Relaxed surfaces of LaMg12 (I4/mmm)

Miller indices refer to the conventional cell with roughly a = 10.3 Å, c = 6.0 Å. A slab's termination, or an adsorbate's site, needn't be the most stable one. Unless it was free, the lattice is the bulk crystal's, which may come from another functional.

A (101) slab (2 La and 24 Mg atoms), relaxed in r2SCAN with the first 12 atoms held:
26
Lattice="7.8731 0 0 1.109 7.7946 0 0 0 25.5511" pbc="T T F"
La 0 0 11.14
Mg 3.937 0 11.14
Mg 5.487 2.749 11.14
Mg 0.555 3.897 11.14
Mg 3.495 5.045 11.14
Mg 6.421 5.572 12.603
Mg 2.386 2.07 12.948
Mg 5.312 0.711 13.704
Mg 7.319 2.935 13.704
Mg 1.452 5.159 13.704
Mg 3.937 6.832 13.704
Mg 4.378 3.8 14.459
Mg 4.474 3.883 8.191
Mg 5.246 0.813 8.583
Mg 7.468 2.693 8.579
Mg 1.544 5.08 8.583
Mg 3.718 7.014 8.579
Mg 6.5 5.641 9.477
Mg 2.503 2.172 9.616
Mg 0.33 0.287 14.816
La 6.705 5.818 16.015
Mg 3.369 0.905 16.083
Mg 1.37 3.208 16.083
Mg 6.311 1.96 16.441
Mg 2.83 5.972 16.441
Mg 4.11 3.567 17.502

A (101) slab (2 La and 24 Mg atoms), relaxed in r2SCAN with the first 12 atoms held:
26
Lattice="7.8731 0 0 1.109 7.7946 0 0 0 24.4339" pbc="T T F"
Mg 2.561 2.223 10.022
La 0 0 11.485
Mg 3.937 0 11.485
Mg 5.487 2.749 11.485
Mg 0.555 3.897 11.485
Mg 3.495 5.045 11.485
Mg 6.421 5.572 12.948
Mg 2.386 2.07 13.294
Mg 5.312 0.711 14.05
Mg 7.319 2.935 14.05
Mg 1.452 5.159 14.05
Mg 3.937 6.832 14.05
Mg 8.904 7.727 8.116
Mg 4.544 3.943 8.515
Mg 5.137 0.966 8.903
Mg 7.424 2.808 8.903
Mg 1.68 4.949 8.903
Mg 3.826 6.955 8.903
Mg 6.63 5.754 9.722
Mg 4.384 3.804 14.74
Mg 0.352 0.305 15.28
La 6.761 5.867 16.324
Mg 3.351 0.863 16.414
Mg 1.327 3.196 16.414
Mg 6.141 2.115 16.742
Mg 2.959 5.782 16.742

A (100) slab (2 La and 24 Mg atoms), relaxed in r2SCAN with the first 12 atoms held:
26
Lattice="5.9098 0 0 0 10.3203 0 0 0 24.4402" pbc="T T F"
Mg 0 5.16 10.036
Mg 1.477 2.58 10.4
Mg 4.432 2.58 10.4
Mg 1.477 7.74 10.4
Mg 4.432 7.74 10.4
Mg 2.955 0 10.764
Mg 2.955 5.16 11.46
La 0 0 12.98
Mg 2.955 2.216 12.98
Mg 0 3.64 12.98
Mg 0 6.68 12.98
Mg 2.955 8.104 12.98
Mg 0 3.11 7.685
Mg 0 7.21 7.685
Mg 2.955 1.596 7.889
Mg 2.955 8.725 7.889
La 2.955 5.16 8.059
Mg 0 0 9.076
Mg 2.955 5.16 14.583
Mg 2.955 0 15.155
Mg 1.456 2.571 15.607
Mg 4.454 2.571 15.607
Mg 1.456 7.75 15.607
Mg 4.454 7.75 15.607
Mg 0 5.16 15.848
Mg 0 0 16.381

A (001) slab (4 La and 48 Mg atoms), relaxed in r2SCAN with the first 26 atoms held:
52
Lattice="10.3203 0 0 0 10.3203 0 0 0 25.9822" pbc="T T F"
Mg 2.58 2.58 10.775
Mg 7.74 2.58 10.775
Mg 2.58 7.74 10.775
Mg 7.74 7.74 10.775
Mg 2.216 0 12.252
Mg 8.104 0 12.252
Mg 5.16 1.52 12.252
Mg 0 2.216 12.252
Mg 1.52 5.16 12.252
La 5.16 5.16 12.252
Mg 8.8 5.16 12.252
Mg 0 8.104 12.252
Mg 5.16 8.8 12.252
Mg 2.58 2.58 13.73
Mg 7.74 2.58 13.73
Mg 2.58 7.74 13.73
Mg 7.74 7.74 13.73
La 0 0 15.207
Mg 3.64 0 15.207
Mg 6.68 0 15.207
Mg 5.16 2.944 15.207
Mg 0 3.64 15.207
Mg 2.944 5.16 15.207
Mg 7.376 5.16 15.207
Mg 0 6.68 15.207
Mg 5.16 7.376 15.207
Mg 1.934 1.934 7.853
Mg 8.386 1.934 7.853
Mg 1.934 8.386 7.853
Mg 8.386 8.386 7.853
Mg 5.16 2.871 9.19
Mg 2.871 5.16 9.19
Mg 7.449 5.16 9.19
Mg 5.16 7.449 9.19
Mg 3.686 0 9.504
Mg 6.634 0 9.504
Mg 0 3.686 9.504
Mg 0 6.634 9.504
La 0 0 9.688
Mg 2.626 2.626 16.805
Mg 7.694 2.626 16.805
Mg 2.626 7.694 16.805
Mg 7.694 7.694 16.805
La 5.16 5.16 17.845
Mg 5.16 1.456 17.862
Mg 1.456 5.16 17.862
Mg 8.864 5.16 17.862
Mg 5.16 8.864 17.862
Mg 2.271 0 18.079
Mg 8.049 0 18.079
Mg 0 2.271 18.079
Mg 0 8.049 18.079

A (112) slab (8 La and 96 Mg atoms), relaxed in r2SCAN:
104
Lattice="7.8731 0 0 0 29.1903 0 0 0 26.5956" pbc="T T F"
Mg 5.837 0.063 7.861
Mg 6.764 7.232 8.239
La 2.221 0.058 8.273
Mg 3.783 8.777 8.509
Mg 3.665 20.383 8.504
Mg 3.779 5.63 8.566
Mg 3.665 23.599 8.55
Mg 1.522 18.479 9.039
Mg 1.558 25.601 9.033
Mg 4.424 26.656 9.013
Mg 4.424 2.622 9.093
Mg 1.548 3.756 9.122
Mg 1.493 10.515 9.123
Mg 4.382 11.773 9.108
Mg 4.41 17.348 9.078
Mg 6.516 19.326 9.68
Mg 6.489 9.835 9.833
Mg 6.485 24.607 9.783
Mg 6.503 4.648 9.898
Mg 7.395 12.927 9.894
Mg 7.39 16.176 9.854
Mg 7.48 1.592 9.987
Mg 7.472 27.68 9.951
Mg 4.988 14.556 10.336
Mg 5.219 21.95 10.393
La 1.141 21.963 10.638
Mg 4.992 0.028 10.707
Mg 5.001 7.248 10.688
La 1.17 7.217 10.785
Mg 2.414 13.016 10.995
Mg 2.422 16.12 10.969
Mg 2.513 1.586 11.302
Mg 2.519 27.642 11.266
Mg 3.451 19.32 11.513
Mg 3.446 9.841 11.62
Mg 3.495 24.524 11.567
Mg 3.488 4.683 11.675
Mg 0.529 18.205 11.824
Mg 0.53 10.96 11.919
Mg 0.561 25.558 11.897
Mg 0.557 3.642 12.001
Mg 5.428 12.014 12.32
Mg 5.425 17.149 12.267
Mg 5.473 26.636 12.42
Mg 5.484 2.569 12.465
Mg 6.411 20.315 12.617
Mg 6.435 23.463 12.687
Mg 6.43 5.726 12.835
Mg 6.405 8.864 12.776
Mg 3.902 14.59 13.111
Mg 3.936 21.892 13.132
La 7.867 14.588 13.256
La 0.006 29.184 13.339
Mg 3.937 7.297 13.464
Mg 3.971 29.185 13.485
Mg 1.443 20.321 13.76
Mg 1.469 23.459 13.82
Mg 1.438 8.868 13.908
Mg 1.462 5.72 13.978
Mg 2.389 17.164 14.131
Mg 2.4 12.04 14.176
Mg 2.448 2.553 14.329
Mg 2.445 26.609 14.276
Mg 7.316 18.237 14.595
Mg 7.312 10.963 14.698
Mg 7.343 25.555 14.676
Mg 7.345 3.61 14.771
Mg 4.385 19.278 14.92
Mg 4.378 9.929 15.029
Mg 4.427 24.436 14.975
Mg 4.422 4.724 15.082
Mg 5.354 13.047 15.329
Mg 5.36 16.181 15.294
Mg 5.451 1.524 15.626
Mg 5.459 27.612 15.6
La 6.703 21.812 15.81
Mg 2.881 14.623 15.889
Mg 2.872 21.843 15.907
La 6.732 7.368 15.958
Mg 2.654 7.355 16.202
Mg 2.885 29.151 16.259
Mg 0.401 13.085 16.644
Mg 0.393 16.188 16.609
Mg 0.483 1.58 16.741
Mg 1.37 19.243 16.697
Mg 0.478 27.522 16.702
Mg 1.388 10.012 16.813
Mg 1.384 24.43 16.763
Mg 1.357 4.731 16.915
Mg 3.464 2.753 17.518
Mg 3.45 17.217 17.502
Mg 6.325 18.351 17.473
Mg 6.38 25.11 17.473
Mg 3.492 26.368 17.487
Mg 6.351 3.884 17.556
Mg 6.315 11.006 17.563
Mg 3.449 12.061 17.582
Mg 4.208 9.004 18.045
Mg 4.094 20.225 18.03
Mg 4.208 5.788 18.092
Mg 4.09 23.372 18.087
La 5.652 14.653 18.322
Mg 1.109 21.827 18.356
Mg 2.036 14.658 18.735

A (111) slab (5 La and 60 Mg atoms), relaxed in r2SCAN with the first 22 atoms held:
65
Lattice="11.8926 0 0 -2.9368 11.5243 0 0 0 26.4452" pbc="T T F"
Mg 0.036 4.593 11.265
Mg 5.983 4.593 11.265
Mg -1.432 10.355 11.265
Mg 4.514 10.355 11.265
Mg -0.382 7.554 11.427
Mg 1.541 10.029 11.427
Mg 3.01 3.644 11.736
Mg 6.168 7.708 11.736
La 8.956 2.282 12.413
Mg 3.01 0.921 13.089
Mg 8.807 8.381 13.089
Mg 1.541 6.06 13.399
Mg 3.464 8.534 13.399
Mg -1.432 5.734 13.561
Mg 4.514 5.734 13.561
Mg -2.9 11.496 13.561
Mg 3.046 11.496 13.561
Mg 5.564 2.933 13.723
Mg 7.488 5.408 13.723
Mg 0.222 3.087 14.033
Mg 6.019 10.547 14.033
La 0.073 9.186 14.709
La -2.93 11.519 8.197
Mg -0.584 6.142 8.737
Mg 2.86 10.574 8.737
Mg 1.472 3.515 8.784
Mg 4.427 3.754 8.833
Mg 6.412 6.307 8.833
Mg 5.914 9.23 8.784
Mg -0.016 9.254 8.796
Mg 7.492 3.42 8.996
Mg 8.563 0.663 9.108
Mg 10.428 3.063 9.108
Mg 3.09 0.885 9.545
Mg 8.861 8.311 9.545
La 2.989 6.919 10.213
Mg 5.775 1.514 10.852
Mg 8.915 5.555 10.852
Mg 0.471 1.67 11.122
Mg 7.454 10.655 11.122
Mg 2.874 3.734 15.416
Mg 6.047 7.817 15.416
Mg 7.523 1.425 15.677
Mg 9.433 3.882 15.677
Mg 4.51 1.087 15.849
Mg 9.016 6.886 15.849
Mg 10.461 1.113 15.857
Mg 3.068 6.858 15.885
Mg 1.568 0.785 16.079
Mg 8.582 9.811 16.079
Mg 0.145 5.892 16.247
Mg 3.282 9.929 16.247
La 6.062 4.531 16.937
Mg 0.212 3.14 17.554
Mg 5.965 10.543 17.554
Mg -1.375 8.357 17.962
Mg 0.518 10.793 17.962
Mg 1.542 8.044 18.139
Mg 3.323 2.332 18.292
Mg 8.893 2.331 18.257
Mg 2.613 5.171 18.328
Mg 4.59 7.716 18.328
Mg 7.517 7.728 18.292
Mg 6.19 0.818 18.382
Mg 9.692 5.324 18.382

A (110) slab (2 La and 24 Mg atoms), relaxed in r2SCAN with the first 11 atoms held:
26
Lattice="5.9098 0 0 2.9549 7.2976 0 0 0 28.6682" pbc="T T F"
Mg 1.477 0 11.469
Mg 4.432 0 11.469
Mg 5.91 2.574 12.544
Mg 2.955 4.724 12.544
Mg 2.955 1.567 13.551
Mg 5.91 5.731 13.551
La 0 0 15.118
Mg 1.477 3.649 15.118
Mg 4.432 3.649 15.118
Mg 2.955 1.567 16.685
Mg 5.91 5.731 16.685
Mg 1.477 3.649 7.733
Mg 4.432 3.649 7.733
La 2.955 0 8.115
Mg 5.91 1.576 9.349
Mg 2.955 5.722 9.349
Mg 2.955 2.594 10.364
Mg 5.91 4.703 10.364
Mg 5.91 2.575 17.657
Mg 2.955 4.723 17.657
Mg 1.468 0 18.803
Mg 4.442 0 18.803
Mg 2.955 2.59 19.831
Mg 5.91 4.708 19.831
Mg 5.91 1.791 20.767
Mg 2.955 5.507 20.767

A (211) slab (3 La and 36 Mg atoms), relaxed in r2SCAN with the first 13 atoms held:
39
Lattice="7.8731 0 0 -3.3271 10.9895 0 0 0 25.7715" pbc="T T F"
Mg -0.766 8.341 11.458
La 0 0 11.714
Mg 3.937 0 11.714
Mg -1.664 5.495 11.714
Mg 5.312 2.649 11.971
Mg 0.343 3.528 12.752
Mg 3.269 5.083 12.786
Mg 2.16 8.558 12.997
Mg 2.828 2.048 13.533
Mg 5.101 7.543 13.533
Mg 0.168 6.527 14.069
Mg 5.312 0.568 14.314
Mg -0.941 10.003 14.28
Mg 2.938 6.849 7.933
Mg 1.603 4.255 8.023
Mg 0.456 1.378 8.282
Mg 4.336 9.465 8.332
La -1.072 6.86 8.379
Mg -0.789 10.397 9.074
Mg 5.312 1.114 9.234
Mg 4.301 4.567 9.516
Mg 1.701 8.959 9.739
Mg -0.652 3.554 9.776
Mg 2.371 2.428 10.478
Mg 1.288 5.973 10.701
Mg 4.18 7.503 10.68
Mg 0.335 1.433 15.007
La 5.729 4.09 15.238
Mg 1.748 4.115 15.305
Mg 3.944 9.585 15.353
Mg 3.057 6.751 15.664
Mg 3.386 1.643 16.528
Mg -1.88 7.506 16.46
Mg 1.009 9.086 16.45
Mg 6.22 0.879 17.225
Mg 0.486 5.926 17.298
Mg -1.911 10.57 17.337
Mg 0.678 2.782 17.773
Mg 3.42 4.53 17.77

A (310) slab (4 La and 48 Mg atoms), relaxed in r2SCAN with the first 21 atoms held:
52
Lattice="5.9098 0 0 2.9549 16.3179 0 0 0 28.6841" pbc="T T F"
Mg 2.955 3.074 12.035
Mg 2.955 12.354 12.025
Mg 5.91 4.425 12.485
Mg 5.91 1.151 12.996
La 2.955 6.527 13.186
Mg 4.432 14.686 13.186
Mg 7.387 14.686 13.186
Mg 5.91 11.903 13.376
Mg 5.91 8.629 13.887
Mg 2.955 0.701 14.347
Mg 2.955 9.98 14.337
Mg 1.477 3.264 14.818
Mg 4.432 3.264 14.818
Mg 5.91 5.826 15.288
Mg 2.955 12.865 15.298
Mg 5.91 14.216 15.749
Mg 5.91 10.942 16.26
La 0 0 16.449
Mg 1.477 8.159 16.449
Mg 4.432 8.159 16.449
Mg 2.955 5.376 16.639
Mg 2.957 13.551 8.036
Mg 4.473 16.169 8.217
Mg 7.348 16.168 8.216
Mg 2.956 2.466 8.829
Mg 5.91 9.59 8.897
Mg 2.956 10.835 9.074
Mg 2.955 7.746 9.772
Mg 1.51 4.946 9.862
Mg 4.4 4.944 9.862
Mg 5.91 2.116 10.002
La 5.91 13.027 10.021
Mg 2.955 15.214 10.628
Mg 2.956 0.16 11.055
Mg 5.91 7.202 11.112
Mg 4.421 9.8 11.56
Mg 7.398 9.801 11.559
Mg 2.954 2.065 17.178
Mg 5.911 3.46 17.634
Mg 2.955 10.461 17.64
Mg 4.423 13.02 18.076
Mg 7.396 13.021 18.075
Mg 5.91 15.613 18.58
Mg 5.911 6.366 18.651
Mg 2.955 7.654 19.192
Mg 2.953 4.374 19.456
La 5.91 9.86 19.481
Mg 1.458 1.639 19.798
Mg 4.451 1.639 19.798
Mg 2.955 15.078 19.909
Mg 2.954 11.755 20.517
Mg 5.91 13.143 20.732

A (301) slab (4 La and 48 Mg atoms), relaxed in r2SCAN with the first 21 atoms held:
52
Lattice="10.3203 0 0 5.1602 10.2572 0 0 0 26.4744" pbc="T T F"
Mg 10.32 1.831 11.049
Mg 2.58 0.021 11.222
Mg 7.74 0.021 11.222
La 5.16 5.15 11.222
Mg 8.8 5.15 11.222
Mg 11.84 5.15 11.222
Mg 10.32 8.468 11.395
Mg 5.16 1.481 11.65
Mg 2.58 2.575 12.708
Mg 7.74 2.575 12.708
Mg 7.376 7.703 12.708
Mg 13.264 7.703 12.708
Mg 10.32 3.669 13.766
Mg 10.32 6.939 14.022
La 0 0 14.195
Mg 3.64 0 14.195
Mg 6.68 0 14.195
Mg 2.58 5.129 14.195
Mg 7.74 5.129 14.195
Mg 5.16 3.318 14.368
Mg 5.16 6.589 14.623
Mg 5.16 3.621 8.005
Mg 5.16 7.182 8.235
Mg 2.64 5.22 8.257
Mg 7.681 5.22 8.257
Mg 1.472 0.218 8.428
Mg 8.848 0.218 8.428
Mg 10.32 3.472 8.533
La 5.16 0.012 8.574
Mg 10.32 6.565 8.709
Mg 7.807 7.821 9.606
Mg 12.834 7.821 9.606
Mg 2.893 2.603 9.66
Mg 7.427 2.603 9.66
Mg 5.16 8.784 10.854
Mg 2.281 2.468 15.689
Mg 8.039 2.468 15.689
Mg 7.734 7.717 15.723
Mg 12.907 7.717 15.723
Mg 10.32 8.832 16.717
La 10.32 4.984 16.849
Mg 3.655 5.071 17.065
Mg 6.665 5.071 17.065
Mg 5.16 1.871 17.163
Mg 5.16 8.22 17.363
Mg 7.735 10.209 17.402
Mg 12.906 10.209 17.402
Mg 10.32 1.39 17.485
Mg 8.522 7.128 18.614
Mg 12.119 7.128 18.614
Mg 2.22 3.002 18.659
Mg 8.1 3.002 18.659

A (321) slab (4 La and 48 Mg atoms), relaxed in r2SCAN with the first 22 atoms held:
52
Lattice="7.8731 0 0 2.328 15.5175 0 0 0 25.9444" pbc="T T F"
Mg 5.312 2.635 11.313
Mg 3.269 5.192 11.534
Mg 1.985 11.844 11.502
La 0 0 11.684
Mg 3.937 0 11.684
Mg 5.101 7.759 11.684
Mg 6.932 10.325 11.834
Mg 8.217 3.673 11.866
Mg 4.889 12.882 12.056
Mg 8.041 6.897 12.443
Mg 2.828 2.417 12.972
Mg 3.992 10.176 12.972
Mg 7.815 13.455 13.501
Mg 3.094 7.469 13.889
Mg 5.312 1.161 14.078
Mg 8.924 10.026 14.111
Mg 1.719 4.834 14.26
La 5.655 4.834 14.26
Mg 2.883 12.593 14.26
Mg 5.998 8.507 14.442
Mg 4.714 15.16 14.41
Mg 0.343 2.199 14.632
Mg 0.376 0.515 8.13
Mg 4.164 4.016 8.681
Mg 2.14 13.195 8.774
Mg 5.234 0.621 8.978
Mg 7.261 3.072 8.962
Mg 3.99 7.137 8.977
Mg 8.575 10.587 8.965
Mg 4.872 14.335 9.257
Mg 1.249 5.612 9.395
Mg 7.069 8.116 9.44
La 4.59 10.687 9.363
Mg 2.305 2.067 9.926
Mg 7.379 13.097 10.255
Mg 6.216 5.39 10.445
Mg 2.112 8.651 10.928
Mg 5.859 11.676 14.989
Mg 9.58 14.999 15.562
Mg 8.544 7.235 15.663
Mg 3.293 2.782 15.998
Mg 8.721 12.234 16.51
La 3.494 9.649 16.601
Mg 3.192 5.905 16.708
Mg 6.673 14.797 16.695
Mg 6.143 2.127 16.839
Mg 8.269 4.324 16.889
Mg 7.388 9.6 16.974
Mg 3.804 13.304 17.015
Mg 5.97 6.866 17.148
Mg 1.384 0.913 17.277
Mg 6.098 11.964 18.101

A (210) slab (5 La and 60 Mg atoms), relaxed in r2SCAN with the first 20 atoms held:
65
Lattice="5.9098 0 0 0 23.077 0 0 0 26.8529" pbc="T T F"
Mg 2.955 7.249 11.444
Mg 2.955 3.936 11.487
Mg 2.955 19.41 11.756
Mg 0 15.163 12.11
La 0 9.231 12.435
Mg 0 3.299 12.761
Mg 2.955 22.129 13.115
Mg 2.955 11.213 13.426
Mg 2.955 14.526 13.383
Mg 1.477 5.769 13.589
Mg 4.432 5.769 13.589
Mg 1.477 17.308 13.589
Mg 4.432 17.308 13.589
Mg 0 0.326 13.752
Mg 0 20.089 13.795
Mg 0 12.487 14.063
Mg 2.955 8.24 14.417
La 2.955 2.308 14.743
Mg 2.955 19.453 15.069
Mg 0 15.206 15.423
La 0 23.06 8.173
Mg 0 17.012 8.331
Mg 2.955 12.914 8.627
Mg 2.955 2.092 8.665
Mg 2.955 5.326 8.838
Mg 1.478 19.635 8.837
Mg 4.432 19.635 8.837
Mg 1.459 8.065 8.926
Mg 4.451 8.065 8.926
Mg 0 14.127 8.981
Mg 0 10.913 9.2
Mg 0 3.258 9.353
Mg 2.955 22.084 9.757
La 2.955 16.164 10.245
Mg 2.955 10.197 10.449
Mg 0 5.967 10.776
Mg 0 18.199 11.122
Mg 0 21.416 11.087
Mg 1.476 1.158 11.228
Mg 4.434 1.158 11.228
Mg 1.466 12.698 11.286
Mg 4.444 12.698 11.286
Mg 0 7.561 15.65
Mg 0 4.245 15.749
Mg 1.463 10.382 15.911
Mg 4.447 10.382 15.911
Mg 1.488 21.923 15.894
Mg 4.421 21.923 15.894
Mg 2.955 16.439 16.046
Mg 2.955 13.206 16.195
Mg 2.955 5.483 16.384
Mg 0 1.337 16.72
La 0 18.501 16.938
Mg 0 12.584 17.4
Mg 2.955 8.182 17.706
Mg 2.955 0.636 17.979
Mg 2.955 20.543 18.206
Mg 1.495 3.436 18.291
Mg 4.415 3.436 18.291
Mg 0 6.153 18.328
Mg 0 9.243 18.304
Mg 1.439 15.132 18.275
Mg 4.471 15.132 18.275
Mg 0 21.741 18.561
Mg 2.955 17.701 18.838
